Relaxed structures from a DFT study of interstitial Si at the Si core of the Frank partial of vacancy type in SiC (P63mc)

They can include metastable forms and reference structures, such as a clean host or a free molecule. Learned potentials proposed many of the starting structures, and made any amorphous part.

The defect in the perfect supercell (C384Si385), relaxed in r2SCAN:
769
Lattice="15.992 -20.1532 0 15.992 20.1532 0 0 0 12.3107" pbc="T T T"
Si 15.997 -15.139 0.014
C 10.656 -13.227 0.005
C 15.992 -13.242 0.006
Si 14.215 -12.604 0.007
Si 19.548 -12.596 0
C 8.882 -10.702 0
C 14.214 -10.707 0.003
C 19.545 -10.702 0
Si 10.659 -10.08 0.001
Si 15.991 -10.082 0.002
Si 21.321 -10.078 0
C 15.99 -8.193 0.001
C 21.319 -8.19 0.001
Si 12.438 -7.561 -0.001
Si 17.766 -7.561 0.001
Si 23.095 -7.559 0.001
C 17.765 -5.666 0.001
C 23.092 -5.664 0.003
Si 15.99 -5.042 0
Si 21.315 -5.041 0.002
Si 26.642 -5.043 0.002
C 15.99 -3.153 -0.001
C 21.312 -3.152 0.003
C 26.634 -3.155 0.004
Si 19.537 -2.521 0.002
Si 24.856 -2.522 0.005
C 29.939 -0.689 0.047
C 19.534 -0.626 0.001
C 24.838 -0.628 0.004
Si 15.989 -0.001 -0.001
Si 21.307 -0.001 0.004
Si 26.604 -0.003 0.006
C 15.991 1.888 -0.001
C 21.311 1.888 0.004
C 26.623 1.884 0.007
Si 17.765 2.52 0.001
Si 23.086 2.519 0.007
Si 28.393 2.527 0.017
C 17.767 4.415 0.001
C 23.092 4.414 0.006
C 28.419 4.416 0.008
Si 15.991 5.04 -0.001
Si 21.317 5.039 0.003
Si 26.643 5.038 0.008
C 21.318 6.928 0.001
Si 19.542 7.559 -0.001
Si 24.872 7.557 0.003
C 8.883 9.453 -0.001
Si 10.659 10.075 -0.001
C 10.656 11.964 0
Si 12.432 12.594 -0.001
C 12.428 14.488 0
Si 14.167 17.611 0.006
Si 31.233 0.252 0.812
Si 18.665 -15.115 1.535
C 13.321 -13.23 1.545
C 18.66 -13.226 1.538
Si 11.545 -12.597 1.544
Si 16.88 -12.601 1.542
C 11.547 -10.703 1.54
C 16.879 -10.705 1.54
C 22.21 -10.699 1.539
Si 7.994 -10.078 1.538
Si 13.325 -10.081 1.54
Si 18.655 -10.08 1.54
C 7.996 -8.19 1.536
C 13.325 -8.192 1.538
C 18.654 -8.191 1.54
C 23.984 -8.189 1.54
Si 9.773 -7.559 1.536
Si 15.102 -7.561 1.539
Si 20.43 -7.56 1.54
Si 25.759 -7.56 1.54
C 9.775 -5.665 1.535
C 15.102 -5.666 1.539
C 20.429 -5.665 1.541
C 25.756 -5.665 1.542
Si 8 -5.041 1.532
Si 13.327 -5.042 1.537
Si 18.653 -5.041 1.54
Si 23.979 -5.041 1.543
C 8.004 -3.152 1.529
C 13.328 -3.153 1.536
C 18.651 -3.152 1.54
C 23.973 -3.152 1.545
C 2.662 -3.14 1.515
Si 6.23 -2.52 1.525
Si 11.554 -2.521 1.533
Si 16.876 -2.521 1.538
Si 22.197 -2.521 1.543
C 0.889 -0.624 1.532
C 6.243 -0.624 1.526
C 11.556 -0.626 1.532
C 16.875 -0.626 1.538
C 22.189 -0.626 1.544
Si 8.015 0.001 1.53
Si 13.33 -0.001 1.535
Si 18.649 -0.001 1.54
Si 23.96 -0.002 1.549
Si 2.719 0.056 1.473
C 8.012 1.89 1.532
C 13.331 1.888 1.536
C 18.651 1.888 1.54
C 23.969 1.887 1.548
Si 4.479 2.54 1.541
Si 9.784 2.521 1.533
Si 15.105 2.52 1.538
Si 20.426 2.52 1.543
C 4.46 4.428 1.533
C 9.781 4.415 1.536
C 15.105 4.415 1.538
C 20.429 4.415 1.542
C 25.756 4.414 1.549
Si 8.004 5.04 1.536
Si 13.329 5.039 1.537
Si 18.654 5.04 1.54
Si 23.98 5.038 1.545
C 7.999 6.928 1.537
C 13.327 6.928 1.537
C 18.654 6.928 1.538
C 23.983 6.927 1.542
Si 6.222 7.56 1.538
Si 11.55 7.559 1.537
Si 16.878 7.56 1.537
Si 22.207 7.558 1.54
C 11.549 9.453 1.538
C 16.878 9.455 1.536
C 22.208 9.453 1.537
Si 7.994 10.076 1.539
Si 13.325 10.077 1.537
Si 18.655 10.079 1.535
C 13.323 11.966 1.538
C 18.654 11.969 1.532
Si 15.1 12.6 1.533
Si 20.433 12.598 1.532
C 15.096 14.499 1.529
C 20.433 14.493 1.528
Si 13.31 15.107 1.544
Si 18.656 15.119 1.526
Si 16.869 17.622 1.514
Si 15.055 -17.666 1.609
C 15.091 -15.753 1.553
Si 13.318 -15.12 1.551
C 29.289 -3.163 1.554
Si 27.501 -2.533 1.555
C 27.403 -0.644 1.586
C 2.714 1.935 1.574
C 29.218 1.911 1.575
Si 25.745 2.518 1.553
Si 29.115 0.001 1.652
C 3.56 -0.614 3.04
C 16.004 -18.218 3.138
Si 17.783 -17.609 3.094
C 17.77 -15.723 3.078
Si 15.985 -15.116 3.084
C 10.653 -13.224 3.083
C 15.989 -13.226 3.082
C 21.326 -13.223 3.078
Si 14.212 -12.597 3.083
Si 19.547 -12.596 3.078
C 8.881 -10.7 3.078
C 14.212 -10.702 3.08
C 19.545 -10.701 3.079
Si 10.659 -10.078 3.078
Si 15.99 -10.081 3.079
Si 21.321 -10.078 3.078
C 10.66 -8.19 3.076
C 15.99 -8.192 3.078
C 21.319 -8.19 3.079
Si 7.106 -7.557 3.073
Si 12.438 -7.56 3.077
Si 17.766 -7.56 3.078
Si 23.095 -7.559 3.079
C 7.107 -5.662 3.07
C 12.439 -5.665 3.076
C 17.766 -5.665 3.079
C 23.092 -5.665 3.082
Si 5.33 -5.036 3.067
Si 10.664 -5.041 3.073
Si 15.99 -5.042 3.077
Si 21.315 -5.041 3.081
Si 26.64 -5.046 3.086
C 10.666 -3.152 3.071
C 15.99 -3.153 3.077
C 21.312 -3.152 3.082
C 26.629 -3.16 3.094
C 5.331 -3.147 3.061
Si 3.554 -2.507 3.055
Si 8.892 -2.52 3.068
Si 14.216 -2.521 3.074
Si 19.537 -2.521 3.08
Si 24.852 -2.523 3.091
C 8.899 -0.625 3.067
C 14.217 -0.626 3.073
C 19.533 -0.626 3.08
C 24.82 -0.629 3.103
C 30.127 -0.649 3.134
Si 5.344 0.003 3.058
Si 10.672 -0.001 3.071
Si 15.99 -0.001 3.076
Si 21.306 -0.001 3.084
Si 26.577 0 3.123
Si 31.908 0.056 3.087
C 5.354 1.891 3.073
C 10.671 1.888 3.072
C 15.991 1.888 3.076
C 21.31 1.888 3.083
C 26.612 1.888 3.106
Si 7.125 2.52 3.073
Si 12.445 2.52 3.074
Si 17.765 2.52 3.079
Si 23.085 2.52 3.087
Si 28.38 2.538 3.114
C 7.117 4.416 3.074
C 12.443 4.415 3.075
C 17.767 4.415 3.078
C 23.091 4.415 3.084
C 28.414 4.426 3.099
Si 5.34 5.043 3.075
Si 10.666 5.039 3.075
Si 15.992 5.04 3.076
Si 21.316 5.039 3.081
Si 26.64 5.043 3.09
C 10.663 6.928 3.075
C 15.991 6.929 3.076
C 21.318 6.928 3.079
Si 8.886 7.558 3.076
Si 14.215 7.559 3.075
Si 19.542 7.56 3.076
Si 24.87 7.559 3.081
C 8.883 9.452 3.077
C 14.213 9.454 3.076
C 19.543 9.455 3.074
Si 10.659 10.075 3.077
Si 15.99 10.079 3.074
Si 21.32 10.078 3.075
C 10.656 11.963 3.079
C 15.989 11.969 3.072
C 21.321 11.967 3.072
Si 12.432 12.592 3.079
Si 17.766 12.601 3.07
C 12.426 14.483 3.083
C 17.764 14.497 3.065
Si 15.984 15.118 3.069
C 15.978 17.012 3.061
Si 14.185 17.622 3.095
Si 15.092 -17.613 4.649
C 15.091 -15.725 4.632
Si 13.316 -15.106 4.632
Si 18.66 -15.111 4.615
C 13.321 -13.221 4.625
C 18.659 -13.224 4.618
Si 11.544 -12.593 4.622
Si 16.879 -12.597 4.62
C 11.546 -10.7 4.618
C 16.879 -10.702 4.619
C 22.21 -10.701 4.617
Si 7.993 -10.076 4.615
Si 13.325 -10.079 4.618
Si 18.656 -10.079 4.618
C 7.995 -8.188 4.613
C 13.325 -8.191 4.616
C 18.654 -8.19 4.617
C 23.983 -8.19 4.618
Si 9.772 -7.558 4.614
Si 15.102 -7.56 4.617
Si 20.43 -7.559 4.618
Si 25.759 -7.561 4.619
C 9.774 -5.664 4.612
C 15.103 -5.666 4.616
C 20.428 -5.665 4.619
C 25.754 -5.668 4.623
Si 7.998 -5.039 4.609
Si 13.327 -5.042 4.614
Si 18.652 -5.041 4.618
Si 23.977 -5.043 4.622
C 8 -3.151 4.605
C 13.329 -3.153 4.613
C 18.651 -3.152 4.618
C 23.971 -3.155 4.628
C 29.3 -3.164 4.63
C 2.661 -3.143 4.595
Si 6.224 -2.518 4.599
Si 11.555 -2.521 4.61
Si 16.876 -2.521 4.616
Si 22.195 -2.521 4.624
Si 27.522 -2.524 4.63
C 0.873 -0.615 4.588
C 6.232 -0.624 4.595
C 11.56 -0.626 4.607
C 16.875 -0.626 4.615
C 22.184 -0.626 4.628
C 27.503 -0.626 4.641
Si 2.661 0.006 4.578
Si 8.009 -0.001 4.603
Si 13.332 -0.001 4.611
Si 18.648 -0.001 4.619
Si 23.952 -0.001 4.637
C 2.675 1.892 4.614
C 8.012 1.888 4.609
C 13.332 1.888 4.612
C 18.65 1.888 4.618
C 23.964 1.889 4.632
C 29.3 1.893 4.637
Si 4.453 2.519 4.607
Si 9.785 2.52 4.611
Si 15.105 2.52 4.615
Si 20.425 2.52 4.621
Si 25.737 2.522 4.639
C 4.447 4.416 4.611
C 9.78 4.415 4.613
C 15.105 4.415 4.615
C 20.428 4.415 4.62
C 25.751 4.416 4.629
Si 8.003 5.039 4.613
Si 13.329 5.039 4.614
Si 18.653 5.04 4.617
Si 23.977 5.04 4.624
C 7.999 6.927 4.614
C 13.327 6.928 4.614
C 18.654 6.929 4.615
C 23.981 6.928 4.62
Si 6.221 7.559 4.616
Si 11.551 7.558 4.614
Si 16.878 7.56 4.614
Si 22.206 7.559 4.617
C 11.549 9.452 4.615
C 16.878 9.455 4.613
C 22.208 9.454 4.614
Si 7.994 10.075 4.616
Si 13.325 10.076 4.615
Si 18.655 10.079 4.612
C 13.323 11.964 4.616
C 18.655 11.968 4.609
Si 15.099 12.597 4.611
Si 20.432 12.599 4.61
C 15.096 14.492 4.608
C 20.432 14.494 4.606
Si 13.314 15.106 4.622
Si 18.654 15.121 4.603
Si 16.873 17.646 4.599
Si 29.278 0 4.66
Si 15.987 -20.151 6.137
Si 17.771 -17.635 6.147
C 7.109 -5.663 6.148
Si 5.332 -5.038 6.144
C 10.668 -3.153 6.147
C 5.335 -3.149 6.139
Si 3.557 -2.516 6.13
Si 8.894 -2.521 6.143
C 3.562 -0.623 6.111
C 8.906 -0.626 6.136
Si 5.345 -0.001 6.129
Si 10.676 -0.001 6.144
C 5.345 1.888 6.143
C 10.675 1.888 6.148
Si 7.121 2.519 6.146
C 15.989 11.966 6.15
C 21.321 11.966 6.149
Si 17.766 12.598 6.148
C 17.766 14.493 6.143
Si 15.987 15.116 6.145
C 15.986 17.004 6.14
C 15.987 -18.263 6.167
C 17.768 -15.739 6.153
Si 15.99 -15.112 6.163
C 10.656 -13.226 6.161
C 15.991 -13.225 6.162
C 21.325 -13.226 6.154
Si 14.213 -12.595 6.162
Si 19.547 -12.595 6.156
C 8.881 -10.701 6.155
C 14.213 -10.701 6.158
C 19.545 -10.701 6.157
Si 10.659 -10.078 6.156
Si 15.991 -10.079 6.158
Si 21.321 -10.078 6.156
C 10.661 -8.19 6.153
C 15.99 -8.191 6.156
C 21.318 -8.19 6.156
Si 7.107 -7.557 6.151
Si 12.438 -7.56 6.155
Si 17.766 -7.56 6.156
Si 23.094 -7.56 6.157
C 12.439 -5.665 6.153
C 17.765 -5.665 6.156
C 23.09 -5.666 6.16
Si 10.664 -5.041 6.15
Si 15.99 -5.042 6.155
Si 21.314 -5.042 6.159
Si 26.643 -5.043 6.161
C 15.99 -3.153 6.154
C 21.31 -3.153 6.161
C 26.638 -3.154 6.167
Si 14.215 -2.521 6.152
Si 19.535 -2.521 6.158
Si 24.86 -2.521 6.165
C 14.216 -0.626 6.151
C 19.53 -0.626 6.159
C 24.853 -0.626 6.17
C 30.197 -0.625 6.176
Si 15.99 -0.001 6.154
Si 21.302 -0.001 6.163
Si 26.628 0 6.177
C 15.991 1.888 6.154
C 21.308 1.889 6.162
C 26.636 1.889 6.173
Si 12.447 2.52 6.151
Si 17.765 2.52 6.156
Si 23.081 2.522 6.167
Si 28.415 2.522 6.175
C 7.114 4.414 6.15
C 12.443 4.415 6.152
C 17.767 4.416 6.156
C 23.089 4.416 6.163
C 28.42 4.416 6.17
Si 5.336 5.038 6.15
Si 10.667 5.039 6.151
Si 15.992 5.04 6.154
Si 21.315 5.04 6.159
Si 26.643 5.04 6.166
C 10.664 6.927 6.153
C 15.991 6.928 6.153
C 21.317 6.928 6.156
Si 8.886 7.558 6.153
Si 14.215 7.559 6.153
Si 19.542 7.56 6.154
Si 24.871 7.558 6.158
C 8.883 9.452 6.154
C 14.214 9.453 6.153
C 19.543 9.455 6.152
Si 10.659 10.075 6.155
Si 15.99 10.078 6.152
Si 21.32 10.078 6.152
C 10.656 11.962 6.156
Si 12.432 12.592 6.156
C 12.428 14.485 6.16
Si 14.205 17.632 6.16
Si 2.684 -0.002 7.647
Si 15.1 -17.636 7.702
C 15.1 -15.742 7.703
Si 13.322 -15.117 7.705
Si 18.661 -15.115 7.69
C 13.324 -13.228 7.701
C 18.659 -13.227 7.694
Si 11.547 -12.597 7.699
Si 16.881 -12.598 7.699
C 11.548 -10.703 7.695
C 16.879 -10.703 7.697
C 22.21 -10.701 7.693
Si 7.994 -10.078 7.693
Si 13.325 -10.079 7.697
Si 18.656 -10.079 7.696
C 7.996 -8.19 7.69
C 13.325 -8.191 7.694
C 18.654 -8.191 7.695
C 23.983 -8.19 7.695
Si 9.773 -7.56 7.692
Si 15.102 -7.561 7.695
Si 20.43 -7.56 7.695
Si 25.759 -7.56 7.695
C 9.776 -5.666 7.689
C 15.103 -5.666 7.694
C 20.428 -5.665 7.697
C 25.755 -5.666 7.697
Si 8.001 -5.042 7.686
Si 13.327 -5.042 7.692
Si 18.652 -5.041 7.696
Si 23.978 -5.042 7.698
C 2.669 -3.152 7.672
C 8.008 -3.154 7.681
C 13.329 -3.153 7.691
C 18.65 -3.153 7.696
C 23.973 -3.154 7.7
C 29.31 -3.152 7.7
Si 6.235 -2.522 7.673
Si 11.555 -2.521 7.687
Si 16.875 -2.521 7.694
Si 22.197 -2.521 7.699
Si 27.53 -2.521 7.703
C 0.897 -0.625 7.654
C 6.262 -0.628 7.651
C 11.559 -0.626 7.685
C 16.873 -0.626 7.694
C 22.191 -0.626 7.699
C 27.53 -0.625 7.71
Si 8.026 -0.001 7.67
Si 13.331 -0.001 7.689
Si 18.646 -0.001 7.697
Si 23.964 0 7.703
Si 29.312 -0.002 7.715
C 2.677 1.885 7.674
C 8.018 1.889 7.68
C 13.332 1.888 7.69
C 18.649 1.888 7.697
C 23.971 1.889 7.703
C 29.311 1.887 7.711
Si 4.457 2.518 7.681
Si 9.789 2.521 7.685
Si 15.105 2.52 7.693
Si 20.423 2.521 7.699
Si 25.748 2.521 7.706
C 4.448 4.414 7.69
C 9.781 4.416 7.689
C 15.105 4.415 7.693
C 20.427 4.416 7.698
C 25.754 4.415 7.704
Si 8.004 5.04 7.688
Si 13.329 5.039 7.692
Si 18.653 5.04 7.695
Si 23.979 5.039 7.701
C 7.999 6.928 7.691
C 13.327 6.928 7.692
C 18.654 6.929 7.693
C 23.983 6.927 7.697
Si 6.222 7.559 7.691
Si 11.551 7.558 7.692
Si 16.878 7.56 7.692
Si 22.206 7.559 7.695
C 11.549 9.452 7.693
C 16.878 9.454 7.691
C 22.208 9.453 7.691
Si 7.994 10.075 7.693
Si 13.325 10.075 7.692
Si 18.655 10.078 7.69
C 13.323 11.963 7.693
C 18.655 11.966 7.687
Si 15.1 12.595 7.688
Si 20.434 12.596 7.687
C 15.097 14.489 7.684
C 20.435 14.49 7.684
Si 13.319 15.112 7.694
Si 18.658 15.113 7.68
Si 16.882 17.633 7.673
C 3.656 -0.643 9.128
C 16.003 -18.272 9.236
Si 17.792 -17.626 9.211
C 17.772 -15.736 9.229
Si 15.993 -15.119 9.239
C 10.657 -13.228 9.238
C 15.991 -13.231 9.239
C 21.327 -13.224 9.229
Si 14.214 -12.599 9.239
Si 19.548 -12.597 9.233
C 8.882 -10.702 9.232
C 14.213 -10.704 9.236
C 19.545 -10.702 9.234
Si 10.66 -10.08 9.234
Si 15.991 -10.081 9.236
Si 21.321 -10.078 9.233
C 10.661 -8.191 9.231
C 15.99 -8.192 9.234
C 21.318 -8.19 9.234
Si 7.109 -7.561 9.228
Si 12.438 -7.561 9.233
Si 17.766 -7.56 9.234
Si 23.094 -7.559 9.234
C 7.114 -5.667 9.225
C 12.44 -5.666 9.231
C 17.765 -5.666 9.234
C 23.091 -5.665 9.236
Si 5.34 -5.045 9.222
Si 10.665 -5.042 9.228
Si 15.99 -5.042 9.233
Si 21.315 -5.041 9.236
Si 26.643 -5.043 9.234
C 5.351 -3.159 9.214
C 10.668 -3.153 9.226
C 15.989 -3.153 9.233
C 21.311 -3.153 9.236
C 26.637 -3.155 9.237
Si 3.581 -2.532 9.198
Si 8.895 -2.521 9.221
Si 14.215 -2.521 9.23
Si 19.536 -2.521 9.235
Si 24.86 -2.521 9.237
C 8.903 -0.626 9.216
C 14.215 -0.626 9.229
C 19.533 -0.626 9.235
C 24.85 -0.626 9.237
Si 0.014 -0.003 9.188
Si 5.402 0 9.183
Si 10.674 -0.001 9.223
Si 15.989 -0.001 9.232
Si 21.306 -0.001 9.237
Si 26.622 -0.001 9.238
C 5.37 1.888 9.208
C 10.672 1.889 9.226
C 15.99 1.888 9.232
C 21.31 1.889 9.237
C 26.636 1.888 9.243
Si 7.136 2.522 9.217
Si 12.445 2.52 9.229
Si 17.764 2.52 9.235
Si 23.084 2.521 9.239
Si 28.415 2.517 9.244
C 7.12 4.417 9.226
C 12.443 4.415 9.23
C 17.766 4.415 9.234
C 23.09 4.415 9.239
C 28.423 4.411 9.244
Si 5.342 5.043 9.226
Si 10.667 5.039 9.229
Si 15.991 5.04 9.232
Si 21.316 5.04 9.236
Si 26.645 5.037 9.242
C 10.663 6.928 9.23
C 15.991 6.928 9.231
C 21.318 6.928 9.234
Si 8.886 7.558 9.23
Si 14.214 7.559 9.231
Si 19.542 7.56 9.232
Si 24.873 7.557 9.236
C 8.883 9.452 9.232
C 14.213 9.453 9.231
C 19.543 9.454 9.23
Si 10.659 10.075 9.232
Si 15.99 10.078 9.23
Si 21.321 10.076 9.23
C 10.657 11.963 9.233
C 15.989 11.967 9.228
C 21.323 11.963 9.227
Si 12.433 12.593 9.231
Si 17.767 12.596 9.226
C 12.428 14.486 9.231
C 17.769 14.489 9.221
Si 15.989 15.108 9.22
C 15.99 16.994 9.213
Si 14.212 17.628 9.239
C 30.213 -0.628 9.261
C 1.055 -0.688 10.563
Si 2.86 0.001 10.644
C 2.688 -3.162 10.749
C 6.254 -0.626 10.742
C 2.741 1.911 10.701
Si 4.493 2.538 10.743
Si 16.905 17.612 10.731
Si 15.087 -17.641 10.755
C 15.102 -15.753 10.78
Si 13.322 -15.12 10.782
Si 18.666 -15.119 10.771
C 13.326 -13.232 10.777
C 18.661 -13.229 10.772
Si 11.547 -12.599 10.777
Si 16.881 -12.604 10.778
C 11.548 -10.704 10.773
C 16.879 -10.707 10.775
C 22.211 -10.7 10.771
Si 13.326 -10.082 10.774
Si 18.655 -10.081 10.773
C 7.996 -8.191 10.768
C 13.325 -8.193 10.772
C 18.654 -8.192 10.773
C 23.984 -8.189 10.773
Si 9.774 -7.56 10.769
Si 15.102 -7.561 10.773
Si 20.43 -7.56 10.773
Si 25.759 -7.56 10.772
C 9.777 -5.666 10.767
C 15.102 -5.666 10.772
C 20.428 -5.665 10.774
C 25.756 -5.666 10.774
Si 8.002 -5.043 10.764
Si 13.327 -5.042 10.77
Si 18.652 -5.041 10.773
Si 23.978 -5.042 10.774
C 8.008 -3.154 10.76
C 13.328 -3.153 10.769
C 18.651 -3.153 10.774
C 23.973 -3.153 10.775
C 29.299 -3.161 10.769
Si 6.236 -2.523 10.755
Si 11.554 -2.521 10.766
Si 16.876 -2.521 10.772
Si 22.197 -2.521 10.775
Si 27.52 -2.523 10.774
C 11.556 -0.626 10.764
C 16.875 -0.626 10.771
C 22.19 -0.626 10.774
C 27.495 -0.627 10.772
Si 8.022 0.001 10.755
Si 13.33 -0.001 10.768
Si 18.648 -0.001 10.773
Si 23.962 -0.001 10.775
Si 29.264 -0.004 10.772
C 8.015 1.89 10.761
C 13.331 1.888 10.769
C 18.651 1.888 10.774
C 23.969 1.888 10.777
C 29.302 1.881 10.79
Si 9.787 2.521 10.765
Si 15.104 2.52 10.771
Si 20.425 2.52 10.776
Si 25.744 2.518 10.779
C 4.463 4.426 10.766
C 9.782 4.416 10.767
C 15.104 4.415 10.771
C 20.429 4.415 10.775
C 25.755 4.413 10.78
Si 8.006 5.04 10.766
Si 13.329 5.039 10.77
Si 18.653 5.04 10.773
Si 23.98 5.038 10.777
C 8 6.929 10.769
C 13.327 6.928 10.77
C 18.654 6.929 10.771
C 23.983 6.926 10.775
Si 6.222 7.56 10.769
Si 11.55 7.558 10.77
Si 16.878 7.56 10.77
Si 22.207 7.558 10.773
C 11.548 9.453 10.771
C 16.878 9.455 10.769
C 22.209 9.452 10.77
Si 7.995 10.076 10.771
Si 13.325 10.077 10.77
Si 18.655 10.078 10.769
Si 23.986 10.074 10.771
C 13.323 11.965 10.77
C 18.656 11.967 10.766
Si 15.1 12.597 10.767
Si 20.436 12.592 10.765
C 15.097 14.493 10.762
C 20.441 14.484 10.761
Si 13.314 15.107 10.768
Si 18.667 15.107 10.757
Si 1.079 0.253 12.066
C 15.988 -18.239 12.306
Si 17.851 -17.666 12.303
C 17.783 -15.753 12.307
C 21.328 -13.22 12.309
C 10.661 -8.191 12.309
Si 7.11 -7.561 12.306
C 7.115 -5.669 12.303
C 12.439 -5.666 12.309
Si 5.34 -5.047 12.3
Si 10.664 -5.041 12.306
C 5.35 -3.164 12.295
C 10.667 -3.153 12.304
Si 3.582 -2.53 12.287
Si 8.893 -2.52 12.301
Si 14.215 -2.521 12.308
C 3.64 -0.649 12.261
C 8.898 -0.625 12.3
C 14.216 -0.626 12.307
Si 5.386 0.001 12.288
Si 10.671 -0.001 12.303
C 5.355 1.894 12.299
C 10.671 1.889 12.305
Si 7.128 2.524 12.302
Si 12.444 2.52 12.307
C 7.121 4.418 12.305
C 12.443 4.415 12.308
Si 5.346 5.048 12.306
Si 10.667 5.039 12.307
C 10.663 6.928 12.308
C 15.991 6.929 12.309
Si 8.886 7.559 12.309
Si 14.214 7.559 12.309
C 14.213 9.454 12.309
C 19.543 9.454 12.308
Si 15.99 10.079 12.308
Si 21.321 10.076 12.308
C 15.989 11.968 12.306
C 21.323 11.964 12.306
Si 17.765 12.601 12.303
C 17.764 14.499 12.298
Si 15.984 15.125 12.296
C 15.976 17.034 12.283
